Relaxed structures from a DFT study of interstitial Si at the C core of the basal 30° Shockley partial in SiC (P63mc)

They can include metastable forms and reference structures, such as a clean host or a free molecule. Learned potentials proposed many of the starting structures, and made any amorphous part.

The defect in the dipole's cell (C448Si449, charge -1, net moment 0.8 μB), relaxed in r2SCAN:
897
Lattice="19.1785 -20.1684 -0.681 18.2296 20.1684 0.7312 0 0 12.3107" pbc="T T T"
Si 20.828 -2.2 0.135
C 15.457 -0.342 0.079
Si 11.818 0.257 0.135
C 17.263 -17.957 0.189
Si 20.826 -17.332 0.189
C 20.882 -15.441 0.246
C 20.905 -5.355 0.244
Si 19.116 -4.733 0.234
C 19.066 -2.838 0.164
C 24.435 -2.8 0.184
Si 15.52 -2.23 0.201
Si 26.211 -2.136 0.195
C 15.548 -15.435 0.287
Si 19.109 -14.812 0.259
C 19.14 -12.915 0.295
C 24.497 -12.921 0.313
Si 15.586 -12.293 0.329
Si 20.924 -12.291 0.293
C 15.594 -10.407 0.329
C 20.933 -10.398 0.303
Si 17.372 -9.778 0.305
Si 22.715 -9.763 0.321
C 17.368 -7.885 0.287
C 22.71 -7.861 0.315
Si 15.59 -7.27 0.305
Si 20.924 -7.247 0.284
C 15.577 -5.387 0.279
Si 13.8 -4.772 0.327
Si 24.477 -4.696 0.277
C 13.776 -2.889 0.292
C 13.805 -12.904 0.369
C 10.255 -10.389 0.432
C 26.287 -10.401 0.378
Si 12.036 -9.778 0.382
Si 28.07 -9.768 0.442
C 12.033 -7.897 0.367
Si 10.256 -7.278 0.426
Si 26.287 -7.211 0.387
C 10.256 -5.407 0.438
C 26.283 -5.299 0.355
C 10.251 -0.464 0.443
C 28.067 -7.855 0.47
Si 8.486 -4.766 0.516
Si 29.896 -4.7 0.538
Si 10.25 -2.243 0.476
C 31.673 -5.353 0.591
C 8.492 -2.897 0.574
C 29.939 -2.802 0.6
C 3.218 -2.843 0.664
Si 4.998 -2.213 0.653
Si 31.752 -2.192 0.686
C 5.072 -0.322 0.733
Si 8.668 0.256 0.712
C 31.877 -0.298 0.834
Si 3.321 0.316 0.764
Si 35.415 0.323 0.835
Si 30.141 0.346 0.908
C 3.416 2.205 0.864
Si 7.034 2.799 0.93
C 8.815 2.144 0.986
C 30.199 2.243 1.024
Si 33.735 2.845 0.96
C 7.077 4.697 0.987
Si 5.294 5.342 0.959
Si 7.108 7.862 1.034
Si 28.479 2.972 1.141
Si 10.693 5.3 1.101
Si 32.016 5.372 1.071
C 10.689 7.215 1.111
C 12.503 4.699 1.22
C 28.488 4.829 1.164
Si 26.708 5.42 1.24
C 26.707 7.299 1.233
Si 12.47 7.854 1.19
Si 28.487 7.905 1.175
C 12.464 9.753 1.204
Si 24.926 10.404 1.231
C 24.93 12.287 1.229
Si 12.472 12.921 1.24
C 24.997 2.253 1.313
Si 12.54 2.807 1.286
C 17.864 4.723 1.347
C 23.18 4.754 1.319
Si 16.075 5.346 1.312
Si 21.402 5.371 1.336
C 16.05 7.243 1.27
C 21.382 7.264 1.304
Si 17.826 7.873 1.294
Si 23.152 7.898 1.282
C 17.817 9.762 1.285
C 23.149 9.778 1.265
Si 14.248 10.387 1.251
Si 19.595 10.398 1.288
C 14.253 12.288 1.274
C 19.602 12.291 1.297
Si 17.826 12.914 1.304
Si 23.158 12.913 1.272
C 17.85 14.802 1.336
C 23.175 14.795 1.304
Si 16.079 15.437 1.334
Si 21.409 15.434 1.337
Si 25.076 0.353 1.435
C 14.36 2.189 1.393
C 19.708 2.214 1.422
Si 17.919 2.834 1.418
Si 23.223 2.865 1.368
C 16.128 17.331 1.396
Si 17.917 17.965 1.414
C 23.346 -0.297 1.525
Si 19.817 0.319 1.536
C 17.994 19.858 1.493
C 12.835 -0.38 1.611
C 18.074 -0.324 1.58
Si 14.535 0.294 1.58
C 19.924 -17.959 1.715
Si 18.161 -17.329 1.736
C 16.411 -2.853 1.744
C 21.738 -2.823 1.697
Si 18.165 -2.212 1.692
Si 23.507 -2.181 1.689
C 18.211 -15.439 1.793
Si 16.444 -14.808 1.826
Si 21.784 -14.812 1.795
C 21.815 -12.912 1.83
Si 18.252 -12.294 1.838
Si 23.602 -12.292 1.849
C 18.262 -10.404 1.843
Si 20.041 -9.77 1.839
C 20.035 -7.874 1.825
Si 18.254 -7.258 1.819
C 18.236 -5.37 1.785
C 23.587 -5.334 1.818
Si 16.454 -4.746 1.801
Si 21.789 -4.719 1.776
C 27.208 -2.721 1.814
Si 12.876 -2.251 1.816
C 16.471 -12.914 1.86
Si 12.924 -12.278 1.919
C 12.928 -10.399 1.912
C 23.609 -10.393 1.866
Si 14.706 -9.779 1.872
Si 25.393 -9.758 1.908
C 14.702 -7.891 1.853
C 25.39 -7.846 1.915
Si 12.923 -7.278 1.892
Si 23.601 -7.23 1.859
C 12.915 -5.402 1.88
Si 27.193 -4.654 1.9
Si 9.364 -9.771 1.979
C 9.362 -7.894 1.969
Si 7.59 -7.266 2.03
Si 28.966 -7.225 2.027
C 28.976 -5.319 2.046
Si 11.142 -4.77 1.963
C 11.132 -2.896 1.987
C 7.6 -5.389 2.059
Si 5.836 -4.742 2.111
Si 7.641 -2.225 2.133
Si 29.053 -2.159 2.141
Si 32.58 -4.724 2.154
C 5.864 -2.854 2.173
C 32.63 -2.827 2.223
Si 2.344 -2.205 2.213
C 7.709 -0.341 2.232
Si 34.428 -2.201 2.262
C 2.417 -0.312 2.288
Si 0.662 0.321 2.311
Si 5.974 0.303 2.286
Si 27.636 0.552 2.345
C 34.515 -0.307 2.362
Si 32.759 0.331 2.4
C 6.095 2.192 2.433
Si 4.325 2.83 2.422
C 29.273 -0.293 2.453
C 32.84 2.219 2.494
C 4.381 4.723 2.482
Si 7.991 5.316 2.547
Si 9.769 2.739 2.575
Si 31.09 2.861 2.566
C 9.785 4.658 2.607
C 31.122 4.751 2.616
C 8.004 7.229 2.579
Si 9.788 7.851 2.641
C 27.618 2.37 2.704
Si 29.369 5.418 2.695
C 13.372 7.232 2.744
C 29.375 7.297 2.707
C 9.786 9.757 2.67
Si 11.568 10.391 2.735
C 11.622 2.16 2.783
Si 25.851 2.919 2.823
C 25.825 4.792 2.797
Si 13.389 5.331 2.772
Si 24.053 5.397 2.842
C 18.719 7.252 2.841
C 24.042 7.283 2.819
Si 15.151 7.863 2.798
Si 20.491 7.883 2.84
Si 25.817 7.905 2.778
C 15.143 9.756 2.797
C 20.485 9.769 2.826
C 25.814 9.78 2.761
Si 16.924 10.392 2.821
Si 22.261 10.404 2.808
C 11.569 12.299 2.764
C 16.931 12.288 2.837
C 22.267 12.292 2.812
Si 15.151 12.913 2.824
Si 20.493 12.916 2.837
C 22.356 2.23 2.927
Si 15.233 2.82 2.932
Si 20.577 2.847 2.948
C 15.186 4.711 2.851
C 20.525 4.735 2.887
Si 18.743 5.358 2.88
C 15.177 14.805 2.857
C 20.515 14.801 2.869
Si 18.747 15.436 2.885
C 18.791 17.329 2.942
C 26.055 -0.246 2.989
Si 11.83 0.27 2.97
Si 22.451 0.336 3.046
C 17.037 2.203 2.967
C 15.423 -0.334 3.15
C 20.707 -0.313 3.094
Si 17.161 0.308 3.098
C 19.062 -2.838 3.244
Si 20.824 -2.2 3.215
C 17.264 -17.957 3.266
Si 20.825 -17.331 3.267
C 20.881 -15.439 3.324
Si 19.108 -14.811 3.338
C 20.903 -5.355 3.323
Si 19.114 -4.733 3.312
C 24.452 -2.787 3.261
Si 15.51 -2.223 3.27
Si 26.239 -2.117 3.279
C 15.549 -15.434 3.364
C 13.806 -12.904 3.447
C 19.14 -12.914 3.373
C 24.494 -12.917 3.39
Si 15.586 -12.292 3.407
Si 20.924 -12.291 3.371
Si 26.283 -12.302 3.43
C 15.594 -10.406 3.405
C 20.933 -10.398 3.381
Si 17.372 -9.777 3.382
Si 22.715 -9.763 3.399
C 12.034 -7.894 3.441
C 17.368 -7.884 3.364
C 22.709 -7.862 3.394
Si 15.59 -7.269 3.38
Si 20.923 -7.247 3.363
C 15.576 -5.386 3.354
C 26.285 -5.299 3.432
Si 13.801 -4.766 3.391
Si 24.483 -4.69 3.354
C 13.772 -2.885 3.353
C 10.255 -10.387 3.51
C 26.286 -10.399 3.455
Si 12.037 -9.776 3.458
Si 28.07 -9.768 3.52
C 28.068 -7.855 3.547
Si 10.253 -7.286 3.494
Si 26.287 -7.211 3.464
C 10.251 -5.418 3.502
Si 10.271 -2.233 3.542
Si 8.49 -4.762 3.587
Si 29.894 -4.701 3.621
C 8.504 -2.872 3.649
C 31.672 -5.353 3.67
C 3.211 -2.844 3.738
C 29.935 -2.804 3.69
Si 4.986 -2.211 3.722
C 10.309 -0.353 3.749
Si 31.747 -2.187 3.771
C 5.054 -0.32 3.804
Si 3.31 0.319 3.839
Si 8.604 0.29 3.781
C 31.857 -0.295 3.931
Si 35.418 0.323 3.911
C 3.413 2.207 3.943
Si 30.101 0.354 4.004
C 8.785 2.167 4.049
Si 7.01 2.815 4
Si 33.736 2.845 4.037
Si 5.287 5.348 4.035
C 30.202 2.241 4.109
C 7.067 4.708 4.064
Si 32.017 5.372 4.149
Si 28.474 2.929 4.228
C 28.483 4.804 4.245
Si 10.682 5.303 4.176
C 10.685 7.216 4.189
Si 12.499 2.796 4.338
C 12.485 4.688 4.292
Si 26.711 5.415 4.318
C 16.049 7.239 4.349
C 26.708 7.296 4.31
Si 12.468 7.848 4.269
Si 28.486 7.907 4.253
C 12.463 9.75 4.283
C 23.148 9.777 4.342
Si 14.246 10.386 4.33
Si 24.925 10.402 4.306
C 24.927 12.283 4.302
Si 12.472 12.921 4.319
Si 23.156 12.912 4.347
C 24.997 2.262 4.388
Si 23.224 2.866 4.444
C 17.861 4.721 4.426
C 23.18 4.754 4.396
Si 16.069 5.34 4.39
Si 21.402 5.372 4.414
C 21.382 7.264 4.382
Si 17.824 7.872 4.373
Si 23.152 7.897 4.359
C 17.816 9.761 4.363
Si 19.594 10.397 4.366
C 14.252 12.287 4.352
C 19.602 12.29 4.375
Si 17.825 12.913 4.382
C 17.851 14.802 4.414
C 23.172 14.794 4.377
Si 16.079 15.437 4.412
Si 21.406 15.434 4.412
Si 25.115 0.37 4.496
C 14.325 2.188 4.471
C 19.702 2.213 4.501
Si 17.911 2.831 4.496
C 16.129 17.331 4.473
Si 17.918 17.965 4.491
C 12.79 -0.389 4.627
C 23.366 -0.289 4.586
Si 19.803 0.318 4.615
C 17.997 19.858 4.569
C 18.052 -0.325 4.66
Si 14.48 0.294 4.655
C 19.924 -17.959 4.794
Si 18.16 -17.329 4.814
C 16.403 -2.853 4.817
C 21.741 -2.821 4.772
Si 18.158 -2.213 4.769
Si 23.511 -2.174 4.762
C 18.211 -15.439 4.871
Si 16.443 -14.808 4.904
Si 21.783 -14.811 4.874
C 16.47 -12.913 4.938
C 21.815 -12.912 4.908
Si 18.252 -12.293 4.917
Si 23.602 -12.292 4.928
C 18.261 -10.403 4.921
C 23.609 -10.393 4.945
Si 14.708 -9.779 4.949
Si 20.04 -9.77 4.917
C 14.705 -7.893 4.929
C 20.034 -7.874 4.903
Si 18.252 -7.258 4.897
Si 23.601 -7.231 4.935
C 18.232 -5.369 4.862
C 23.587 -5.335 4.893
Si 16.45 -4.745 4.875
Si 21.79 -4.718 4.853
C 27.199 -2.731 4.895
Si 12.871 -2.244 4.871
Si 12.925 -12.276 4.996
C 12.928 -10.396 4.99
Si 25.393 -9.758 4.987
C 9.364 -7.887 5.048
C 25.39 -7.846 4.993
Si 12.929 -7.285 4.966
C 12.925 -5.41 4.952
Si 11.151 -4.82 5.01
Si 27.191 -4.658 4.979
C 11.149 -2.965 5.008
Si 9.365 -9.769 5.058
Si 7.586 -7.274 5.1
Si 28.966 -7.227 5.105
C 7.59 -5.401 5.122
C 28.974 -5.323 5.125
Si 5.826 -4.748 5.184
Si 32.582 -4.725 5.231
C 5.844 -2.86 5.241
Si 7.602 -2.231 5.195
Si 29.023 -2.147 5.22
C 32.635 -2.83 5.299
Si 2.345 -2.205 5.293
Si 34.432 -2.201 5.339
C 7.66 -0.341 5.293
C 2.418 -0.312 5.369
C 34.523 -0.308 5.437
Si 0.662 0.321 5.391
Si 5.939 0.308 5.356
Si 11.245 0.256 5.353
C 29.16 -0.262 5.514
Si 32.772 0.332 5.468
C 6.093 2.194 5.513
Si 4.322 2.834 5.502
C 32.844 2.22 5.572
Si 9.718 2.779 5.642
Si 31.095 2.864 5.64
C 4.38 4.725 5.561
Si 7.979 5.326 5.625
C 9.763 4.675 5.684
C 31.124 4.753 5.693
C 7.998 7.233 5.656
Si 9.787 7.847 5.721
C 9.785 9.754 5.749
C 11.501 2.108 5.787
C 27.589 2.374 5.777
Si 13.377 5.303 5.848
Si 29.371 5.42 5.765
C 13.368 7.214 5.822
C 29.376 7.298 5.781
C 25.815 9.782 5.838
Si 11.567 10.389 5.813
C 11.569 12.297 5.842
Si 25.837 2.93 5.898
C 15.179 4.697 5.928
C 25.82 4.8 5.877
Si 24.05 5.401 5.92
C 18.72 7.251 5.918
C 24.041 7.286 5.897
Si 15.147 7.855 5.875
Si 20.492 7.883 5.918
Si 25.817 7.906 5.854
C 15.14 9.751 5.874
C 20.485 9.769 5.903
Si 16.922 10.389 5.899
Si 22.261 10.403 5.886
C 16.93 12.286 5.915
C 22.267 12.292 5.89
Si 15.151 12.912 5.902
Si 20.493 12.915 5.915
C 15.178 14.803 5.935
C 20.516 14.801 5.947
C 25.949 -0.285 6.044
C 17.023 2.197 6.043
C 22.359 2.229 6.004
Si 15.216 2.804 6.004
Si 20.577 2.845 6.024
C 20.526 4.734 5.964
Si 18.743 5.356 5.957
Si 18.747 15.436 5.963
C 18.792 17.329 6.021
Si 22.461 0.335 6.113
Si 27.591 0.555 6.141
C 15.377 -0.348 6.226
C 20.712 -0.314 6.166
Si 17.133 0.303 6.178
C 17.263 -17.957 6.345
Si 20.825 -17.332 6.346
C 19.061 -2.839 6.319
C 24.436 -2.8 6.34
Si 15.509 -2.229 6.345
Si 20.825 -2.201 6.291
C 15.548 -15.434 6.442
C 20.881 -15.44 6.403
Si 19.109 -14.812 6.416
Si 20.924 -12.291 6.449
C 17.366 -7.883 6.443
Si 20.923 -7.246 6.44
C 15.571 -5.382 6.432
C 20.903 -5.355 6.399
Si 19.113 -4.733 6.388
Si 24.478 -4.696 6.432
C 13.758 -2.869 6.433
Si 26.212 -2.137 6.35
C 13.805 -12.904 6.525
C 19.14 -12.914 6.45
C 24.497 -12.922 6.468
Si 15.585 -12.292 6.485
C 15.593 -10.405 6.484
C 20.933 -10.398 6.459
C 26.286 -10.401 6.535
Si 12.037 -9.775 6.536
Si 17.372 -9.777 6.461
Si 22.715 -9.763 6.478
C 12.034 -7.889 6.519
C 22.709 -7.861 6.471
Si 15.588 -7.268 6.458
Si 26.286 -7.212 6.543
C 26.283 -5.299 6.511
Si 13.795 -4.767 6.468
Si 10.161 -2.439 6.455
C 10.138 -0.579 6.517
C 10.256 -10.387 6.588
Si 28.069 -9.769 6.598
C 28.067 -7.856 6.626
Si 10.255 -7.282 6.577
C 10.25 -5.396 6.583
C 31.673 -5.353 6.746
Si 8.453 -4.808 6.663
Si 29.896 -4.7 6.694
C 8.433 -2.942 6.711
C 3.215 -2.844 6.819
C 29.939 -2.803 6.755
Si 4.991 -2.214 6.806
Si 31.753 -2.192 6.841
C 5.063 -0.322 6.892
Si 3.313 0.317 6.922
Si 8.538 0.259 6.854
C 31.877 -0.298 6.989
Si 35.415 0.323 6.991
C 3.415 2.206 7.023
Si 30.142 0.346 7.064
C 8.813 2.125 7.136
Si 7.021 2.8 7.089
Si 33.735 2.845 7.116
C 7.075 4.695 7.144
Si 5.29 5.342 7.116
C 30.199 2.243 7.18
Si 32.016 5.372 7.227
Si 7.106 7.863 7.192
Si 28.479 2.972 7.297
C 28.488 4.829 7.319
Si 10.683 5.282 7.253
C 10.687 7.203 7.267
Si 12.466 7.843 7.342
Si 28.487 7.905 7.331
Si 12.479 2.679 7.415
C 12.472 4.618 7.357
Si 26.709 5.421 7.396
C 16.049 7.235 7.423
C 26.707 7.3 7.388
Si 17.824 7.87 7.449
Si 23.153 7.898 7.437
C 12.462 9.747 7.359
C 17.815 9.76 7.44
C 23.149 9.778 7.421
Si 14.245 10.383 7.406
Si 19.594 10.397 7.443
Si 24.926 10.403 7.385
C 14.252 12.285 7.43
C 24.93 12.286 7.382
Si 12.472 12.92 7.396
Si 23.157 12.911 7.426
C 14.313 2.146 7.54
C 24.997 2.253 7.468
Si 23.223 2.865 7.523
C 17.86 4.719 7.5
C 23.181 4.754 7.474
Si 16.069 5.336 7.462
Si 21.403 5.372 7.491
C 21.383 7.264 7.459
C 19.602 12.29 7.453
Si 17.825 12.913 7.459
C 17.851 14.802 7.492
C 23.173 14.794 7.457
Si 16.079 15.436 7.49
Si 21.407 15.433 7.491
Si 25.077 0.353 7.59
C 19.701 2.212 7.575
Si 17.909 2.829 7.569
C 16.129 17.331 7.552
Si 17.918 17.965 7.57
C 17.994 19.858 7.649
C 18.052 -0.329 7.726
C 23.347 -0.298 7.679
Si 14.442 0.262 7.738
Si 19.804 0.317 7.685
Si 18.157 -2.216 7.844
Si 23.507 -2.182 7.844
C 19.924 -17.959 7.872
Si 18.161 -17.329 7.892
C 18.211 -15.439 7.949
C 18.232 -5.37 7.94
Si 21.789 -4.72 7.931
C 16.398 -2.855 7.896
C 21.737 -2.824 7.851
Si 16.444 -14.808 7.981
Si 21.785 -14.814 7.952
C 16.471 -12.914 8.015
C 21.816 -12.914 7.986
Si 18.252 -12.294 7.994
Si 23.604 -12.295 8.006
C 18.261 -10.404 7.997
C 23.61 -10.396 8.023
Si 14.705 -9.777 8.027
Si 20.041 -9.771 7.995
C 14.7 -7.886 8.008
C 20.034 -7.874 7.981
Si 12.921 -7.275 8.047
Si 18.253 -7.259 7.975
Si 23.601 -7.231 8.014
C 12.911 -5.383 8.037
C 23.587 -5.335 7.974
Si 16.449 -4.749 7.956
C 27.208 -2.721 7.969
Si 12.97 -2.338 8.036
Si 11.025 -0.813 7.955
Si 12.924 -12.277 8.074
C 12.927 -10.396 8.067
Si 9.365 -9.769 8.136
Si 25.393 -9.76 8.065
C 9.365 -7.887 8.126
C 25.389 -7.847 8.071
Si 11.135 -4.788 8.107
Si 27.194 -4.654 8.056
C 11.116 -2.844 8.098
C 12.773 -0.478 8.079
Si 7.586 -7.278 8.188
Si 28.966 -7.225 8.182
C 7.592 -5.404 8.218
C 28.977 -5.319 8.201
Si 5.828 -4.75 8.268
Si 32.581 -4.724 8.31
C 5.858 -2.861 8.328
Si 7.625 -2.244 8.297
Si 29.053 -2.159 8.296
C 32.63 -2.827 8.379
Si 2.346 -2.205 8.371
Si 34.429 -2.201 8.418
C 7.698 -0.358 8.4
C 2.417 -0.313 8.447
C 34.515 -0.307 8.518
Si 0.662 0.321 8.468
Si 5.961 0.297 8.451
Si 27.636 0.552 8.501
C 29.273 -0.293 8.608
Si 32.759 0.331 8.555
C 6.101 2.184 8.597
C 32.84 2.219 8.65
Si 4.328 2.828 8.582
C 4.384 4.719 8.639
Si 31.09 2.861 8.721
Si 7.995 5.306 8.706
C 8.006 7.221 8.734
Si 9.782 2.721 8.76
C 9.79 4.639 8.767
C 31.122 4.751 8.771
Si 9.79 7.845 8.797
C 9.786 9.752 8.825
C 27.618 2.37 8.86
Si 13.379 5.297 8.91
Si 29.369 5.418 8.851
C 13.367 7.209 8.889
C 29.375 7.297 8.862
Si 15.147 7.853 8.948
Si 25.817 7.906 8.933
C 25.815 9.783 8.917
Si 11.568 10.388 8.889
C 11.569 12.297 8.919
C 11.641 2.137 9.027
Si 25.851 2.919 8.978
C 15.18 4.693 8.996
C 20.525 4.734 9.04
C 25.825 4.793 8.952
Si 18.742 5.356 9.032
Si 24.053 5.398 8.997
C 18.719 7.251 8.995
C 24.042 7.284 8.974
Si 20.491 7.883 8.995
C 15.14 9.749 8.951
C 20.485 9.769 8.981
Si 16.922 10.388 8.976
Si 22.261 10.404 8.964
C 16.929 12.286 8.992
C 22.268 12.292 8.968
Si 15.151 12.912 8.979
Si 20.494 12.915 8.993
C 15.177 14.804 9.012
C 20.516 14.801 9.025
Si 18.747 15.436 9.04
C 26.056 -0.246 9.144
C 17.028 2.195 9.115
C 22.355 2.23 9.08
Si 15.221 2.801 9.076
Si 20.576 2.846 9.099
C 18.793 17.329 9.098
C 20.705 -0.314 9.241
Si 17.15 0.301 9.245
Si 22.45 0.335 9.197
C 15.403 -0.347 9.299
C 17.263 -17.957 9.421
Si 20.826 -17.332 9.424
C 19.061 -2.839 9.395
C 24.452 -2.787 9.416
Si 15.52 -2.234 9.441
Si 20.823 -2.201 9.367
Si 26.24 -2.117 9.434
C 15.549 -15.434 9.519
C 20.882 -15.441 9.48
Si 19.109 -14.812 9.493
C 19.14 -12.915 9.528
C 24.5 -12.925 9.546
Si 20.925 -12.292 9.526
C 20.933 -10.399 9.536
Si 17.373 -9.779 9.538
C 17.369 -7.888 9.52
C 22.709 -7.863 9.549
Si 15.593 -7.276 9.539
Si 20.923 -7.247 9.518
C 15.58 -5.396 9.513
C 20.903 -5.356 9.477
Si 19.113 -4.734 9.466
Si 24.484 -4.69 9.509
C 13.806 -12.904 9.602
Si 15.586 -12.292 9.562
C 15.594 -10.405 9.56
C 26.287 -10.403 9.611
Si 12.037 -9.775 9.613
Si 22.715 -9.764 9.555
C 12.035 -7.89 9.597
Si 26.287 -7.212 9.619
C 26.286 -5.299 9.587
Si 13.805 -4.797 9.579
C 13.785 -2.929 9.565
C 10.313 -0.497 9.574
Si 11.962 0.347 9.627
C 10.256 -10.386 9.665
Si 28.07 -9.77 9.675
C 28.068 -7.856 9.702
Si 10.258 -7.276 9.652
C 10.259 -5.39 9.661
C 31.672 -5.353 9.824
Si 8.476 -4.781 9.752
Si 29.894 -4.701 9.776
C 8.482 -2.902 9.811
C 29.935 -2.805 9.845
Si 10.233 -2.335 9.795
C 3.216 -2.844 9.896
Si 4.993 -2.214 9.888
Si 31.747 -2.187 9.926
C 5.06 -0.324 9.969
Si 8.654 0.248 9.961
Si 3.314 0.316 9.999
C 31.857 -0.295 10.086
Si 35.417 0.323 10.067
C 3.416 2.205 10.1
Si 30.101 0.354 10.159
C 8.831 2.121 10.227
Si 7.036 2.79 10.169
Si 33.735 2.845 10.192
C 7.083 4.688 10.222
Si 5.296 5.338 10.194
C 30.201 2.241 10.264
Si 10.69 5.295 10.338
Si 32.017 5.372 10.304
C 10.687 7.21 10.345
Si 7.11 7.859 10.269
Si 28.473 2.929 10.383
C 28.483 4.805 10.4
Si 12.47 7.844 10.418
Si 28.487 7.908 10.409
C 12.464 9.747 10.434
C 24.996 2.263 10.542
C 12.502 4.701 10.462
Si 16.07 5.338 10.537
Si 26.711 5.416 10.474
C 16.048 7.237 10.499
C 21.382 7.264 10.536
C 26.708 7.297 10.466
Si 17.824 7.87 10.526
Si 23.152 7.897 10.514
C 17.816 9.76 10.518
C 23.148 9.778 10.498
Si 14.247 10.384 10.483
Si 19.594 10.397 10.521
Si 24.925 10.402 10.464
C 14.252 12.286 10.507
C 19.602 12.29 10.53
C 24.928 12.283 10.464
Si 12.472 12.92 10.473
Si 17.826 12.913 10.536
Si 23.157 12.911 10.505
C 23.173 14.794 10.538
C 14.359 2.185 10.635
Si 12.547 2.827 10.561
Si 17.914 2.831 10.644
Si 23.223 2.866 10.598
C 17.861 4.72 10.576
C 23.179 4.755 10.551
Si 21.402 5.372 10.568
C 17.851 14.802 10.569
Si 16.079 15.436 10.567
Si 21.407 15.433 10.57
C 16.13 17.331 10.628
Si 17.919 17.965 10.647
C 23.365 -0.289 10.739
Si 25.115 0.371 10.65
C 19.705 2.213 10.652
C 17.996 19.858 10.726
C 18.064 -0.326 10.803
Si 19.81 0.318 10.763
C 19.924 -17.959 10.949
C 21.74 -2.821 10.925
Si 18.165 -2.214 10.924
Si 23.511 -2.174 10.916
Si 14.55 0.289 10.853
Si 18.161 -17.33 10.969
C 18.211 -15.44 11.026
Si 21.786 -14.814 11.029
C 18.236 -5.371 11.018
C 23.588 -5.335 11.048
Si 16.454 -4.75 11.036
Si 21.791 -4.718 11.008
C 16.413 -2.857 10.979
C 12.854 -0.374 11.033
Si 16.443 -14.809 11.059
C 16.47 -12.914 11.093
C 21.817 -12.914 11.063
Si 18.252 -12.294 11.072
Si 23.605 -12.295 11.083
C 12.928 -10.397 11.145
C 18.261 -10.405 11.076
C 23.61 -10.395 11.099
Si 14.708 -9.781 11.106
Si 20.041 -9.771 11.072
Si 25.394 -9.76 11.141
C 14.705 -7.896 11.087
C 20.035 -7.875 11.059
C 25.39 -7.847 11.148
Si 12.926 -7.29 11.131
Si 18.254 -7.26 11.053
Si 23.601 -7.231 11.09
C 12.921 -5.421 11.123
Si 27.191 -4.658 11.134
C 27.199 -2.731 11.05
Si 12.883 -2.263 11.089
Si 12.925 -12.277 11.151
Si 9.366 -9.766 11.213
C 9.367 -7.883 11.202
Si 11.152 -4.8 11.206
C 11.154 -2.942 11.238
Si 7.59 -7.269 11.264
Si 28.966 -7.227 11.26
C 7.598 -5.395 11.293
C 28.974 -5.323 11.28
Si 5.834 -4.745 11.346
Si 32.582 -4.725 11.386
C 5.86 -2.859 11.405
Si 2.347 -2.206 11.449
Si 7.63 -2.23 11.388
Si 29.023 -2.147 11.375
C 32.635 -2.83 11.454
Si 34.431 -2.201 11.494
C 7.703 -0.35 11.461
C 2.42 -0.313 11.525
Si 0.663 0.32 11.546
Si 5.974 0.299 11.517
C 34.523 -0.308 11.592
Si 32.771 0.332 11.623
C 29.159 -0.262 11.669
C 6.103 2.186 11.671
C 32.844 2.22 11.727
Si 4.331 2.828 11.657
C 4.385 4.719 11.716
Si 9.791 2.724 11.836
Si 31.094 2.864 11.795
C 9.792 4.649 11.843
C 31.123 4.752 11.848
Si 7.998 5.308 11.784
C 8.006 7.223 11.812
C 27.588 2.374 11.932
Si 29.371 5.42 11.92
C 29.376 7.298 11.936
Si 9.79 7.849 11.875
C 9.786 9.755 11.903
C 25.819 4.8 12.032
Si 13.397 5.339 12.009
C 13.375 7.235 11.976
Si 15.153 7.863 12.028
Si 25.817 7.906 12.011
C 15.144 9.756 12.029
C 25.816 9.783 11.994
Si 11.569 10.389 11.966
Si 22.261 10.404 12.042
C 11.57 12.297 11.996
C 22.267 12.292 12.046
C 11.637 2.155 12.067
Si 25.836 2.93 12.053
C 15.191 4.712 12.082
C 20.525 4.734 12.118
Si 18.742 5.357 12.11
Si 24.049 5.401 12.075
C 18.718 7.252 12.072
C 24.041 7.286 12.052
Si 20.491 7.883 12.073
C 20.485 9.769 12.059
Si 16.924 10.392 12.054
C 16.931 12.288 12.07
Si 15.152 12.912 12.056
Si 20.494 12.916 12.071
C 15.178 14.803 12.09
C 20.516 14.801 12.104
Si 18.747 15.436 12.118
C 25.948 -0.284 12.199
C 17.047 2.202 12.198
C 22.359 2.23 12.158
Si 15.248 2.823 12.167
Si 20.578 2.846 12.178
C 18.793 17.329 12.176
C 20.715 -0.312 12.319
Si 17.182 0.307 12.333
Si 22.462 0.336 12.267
Si 27.59 0.555 12.296
